Relaxed structures: I4/mmm In(110) on I23 Bi12GeO20(100)

9 cells of In(110) on 1 of Bi12GeO20(100), with [1-1-1] along [001]; the film is strained by +1.9% and +1.0% in the plane and −2.5% along its normal. The learned potential PET-MAD placed the film on the substrate, for up to three pairs of terminations. DFT then relaxed up to 6 Å on each side of the interface, with the rest of the substrate held and the rest of the film rigid, and the same atoms of each slab alone.

The strained slab of I4/mmm In(110) alone (In45), relaxed in r2SCAN+rVV10:
45
Lattice="10.1127 0 0 0 10.1127 0 0 0 22.4" pbc="T T F"
In 1.813 1.809 6.417
In 5.184 1.809 6.417
In 8.555 1.809 6.417
In 1.813 5.18 6.417
In 5.184 5.18 6.417
In 8.555 5.18 6.417
In 1.813 8.551 6.417
In 5.184 8.551 6.417
In 8.555 8.551 6.417
In 0.128 0.123 8.827
In 3.499 0.123 8.827
In 6.87 0.123 8.827
In 0.128 3.494 8.827
In 3.499 3.494 8.827
In 6.87 3.494 8.827
In 0.128 6.865 8.827
In 3.499 6.865 8.827
In 6.87 6.865 8.827
In 1.814 1.809 11.2
In 5.185 1.809 11.2
In 8.556 1.809 11.2
In 1.814 5.18 11.2
In 5.185 5.18 11.2
In 8.556 5.18 11.2
In 1.814 8.551 11.2
In 5.185 8.551 11.2
In 8.556 8.551 11.2
In 0.129 0.116 13.476
In 3.5 0.116 13.476
In 6.871 0.116 13.476
In 0.129 3.487 13.476
In 3.5 3.487 13.476
In 6.871 3.487 13.476
In 0.129 6.858 13.476
In 3.5 6.858 13.476
In 6.871 6.858 13.476
In 1.815 1.806 15.774
In 5.185 1.806 15.774
In 8.556 1.806 15.774
In 1.815 5.177 15.774
In 5.185 5.177 15.774
In 8.556 5.177 15.774
In 1.815 8.548 15.774
In 5.185 8.548 15.774
In 8.556 8.548 15.774

The interface (Bi48Ge4In45O80), relaxed in r2SCAN+rVV10:
177
Lattice="10.1127 0 0 0 10.1127 0 0 0 44.8" pbc="T T F"
O 8.972 1.001 6.911
O 1.145 9.11 6.915
Ge 0.001 0 7.75
Bi 8.149 2.859 7.748
Bi 1.971 7.251 7.743
O 6.221 2.245 7.806
O 3.896 7.87 7.812
Bi 1.538 3.21 8.13
Bi 8.581 6.895 8.13
O 3.36 2.311 8.315
O 6.755 7.786 8.315
O 0.919 1.095 8.821
O 9.195 9.016 8.819
O 7.653 5.002 8.978
O 2.462 5.104 8.976
Bi 6.803 0.087 9.441
Bi 4.951 3.212 9.39
Bi 5.166 6.891 9.394
Bi 3.314 10.018 9.442
O 8.195 2.045 9.725
O 1.918 8.063 9.722
O 0.509 3.506 10.063
O 9.601 6.607 10.064
O 5.13 1.319 10.31
O 4.985 8.787 10.312
Bi 9.955 1.7 10.991
O 3.253 3.267 11.015
Bi 2.003 4.959 11.037
Bi 8.112 5.151 11.038
O 6.859 6.84 11.018
Bi 0.159 8.413 10.99
O 2.491 0.169 11.392
O 7.625 9.943 11.391
O 6.146 4.064 11.801
O 3.967 6.046 11.798
Bi 3.286 1.825 12.64
Bi 6.827 8.288 12.64
O 8.764 2.557 12.67
O 1.349 7.556 12.67
Ge 5.056 5.056 12.793
Bi 6.827 1.825 12.945
O 1.349 2.557 12.915
O 8.764 7.556 12.915
Bi 3.286 8.288 12.945
O 4.033 4.033 13.816
O 6.079 6.079 13.816
O 7.613 0.123 14.141
O 2.5 9.99 14.141
Bi 0.152 1.771 14.617
Bi 8.288 4.904 14.563
Bi 1.825 5.208 14.563
Bi 9.961 8.342 14.617
O 7.036 3.077 14.772
O 3.077 7.036 14.772
O 4.934 1.349 15.292
O 9.99 3.708 15.349
O 0.123 6.405 15.349
O 5.179 8.764 15.292
O 1.98 1.98 15.869
O 8.133 8.133 15.869
Bi 5.208 3.286 16.024
Bi 4.904 6.827 16.024
Bi 3.231 0.152 16.078
Bi 6.881 9.961 16.078
O 2.557 4.934 16.5
O 7.556 5.179 16.5
O 9.09 1.023 16.826
O 1.023 9.09 16.826
O 6.405 2.5 17.726
Bi 1.771 3.231 17.697
Bi 8.342 6.881 17.697
O 3.708 7.613 17.726
Ge 0 0 17.849
O 3.708 2.5 17.971
Bi 8.342 3.231 18.001
Bi 1.771 6.881 18.001
O 6.405 7.613 17.971
O 1.023 1.023 18.872
O 9.09 9.09 18.872
O 7.556 4.934 19.197
O 2.557 5.179 19.198
Bi 6.881 0.152 19.619
Bi 3.231 9.961 19.619
Bi 4.904 3.286 19.674
Bi 5.208 6.827 19.674
O 8.133 1.98 19.828
O 1.98 8.133 19.828
O 0.123 3.708 20.349
O 9.99 6.405 20.349
O 5.179 1.349 20.405
O 4.934 8.764 20.405
O 3.077 3.077 20.925
O 7.036 7.036 20.925
Bi 9.961 1.771 21.08
Bi 1.825 4.904 21.135
Bi 8.288 5.208 21.135
Bi 0.152 8.342 21.08
O 7.606 9.96 21.545
O 2.531 0.144 21.558
O 4.077 6.14 21.802
O 6.073 4.033 21.917
Bi 6.787 8.34 22.7
Bi 3.352 1.908 22.762
O 8.812 2.489 22.847
Ge 4.978 5.043 22.847
O 1.331 7.605 22.817
O 1.353 2.522 22.973
O 8.726 7.561 23.019
Bi 3.253 8.383 23.058
Bi 6.848 1.801 23.332
O 3.812 4.09 23.744
O 5.995 5.987 23.98
O 2.476 9.988 24.299
O 7.682 10.107 24.273
Bi 0.287 1.782 24.653
Bi 8.368 4.802 24.665
Bi 1.85 5.274 24.672
Bi 9.758 8.348 24.709
O 3.225 6.965 24.816
O 7.315 2.958 25.079
O 5.155 1.086 25.286
O 0.004 3.711 25.441
O 5.271 8.55 25.432
O 0.03 6.432 25.501
O 2.156 2.115 25.777
Bi 5.038 6.531 25.907
O 8.031 7.994 25.967
Bi 3.397 0.373 26.145
Bi 6.768 9.842 26.222
O 2.467 5.045 26.641
O 7.635 5.162 26.607
In 7.179 3.125 27.281
In 1.456 3.338 27.467
In 8.887 6.695 27.493
In 2.542 6.66 28.272
In 9.385 1.619 28.463
Bi 4.445 3.064 28.47
In 0.553 9.034 28.574
In 5.243 8.736 29.095
In 0.143 5.137 29.682
In 5.482 5.535 29.822
In 7.881 7.47 30.422
In 2.599 0.072 30.624
In 7.949 0.369 30.891
In 5.23 1.499 30.869
In 2.822 4.462 31.01
In 0.549 2.306 31.107
In 7.809 4.313 31.241
In 0.641 7.777 31.425
In 3.942 7.533 31.51
In 2.213 2.758 33.612
In 5.584 2.758 33.612
In 8.955 2.758 33.612
In 2.213 6.129 33.612
In 5.584 6.129 33.612
In 8.955 6.129 33.612
In 2.213 9.5 33.612
In 5.584 9.5 33.612
In 8.955 9.5 33.612
In 0.528 1.065 35.888
In 3.899 1.065 35.888
In 7.27 1.065 35.888
In 0.528 4.436 35.888
In 3.899 4.436 35.888
In 7.27 4.436 35.888
In 0.528 7.807 35.888
In 3.899 7.807 35.888
In 7.27 7.807 35.888
In 2.214 2.755 38.187
In 5.585 2.755 38.187
In 8.955 2.755 38.187
In 2.214 6.126 38.187
In 5.585 6.126 38.187
In 8.955 6.126 38.187
In 2.214 9.497 38.187
In 5.585 9.497 38.187
In 8.955 9.497 38.187
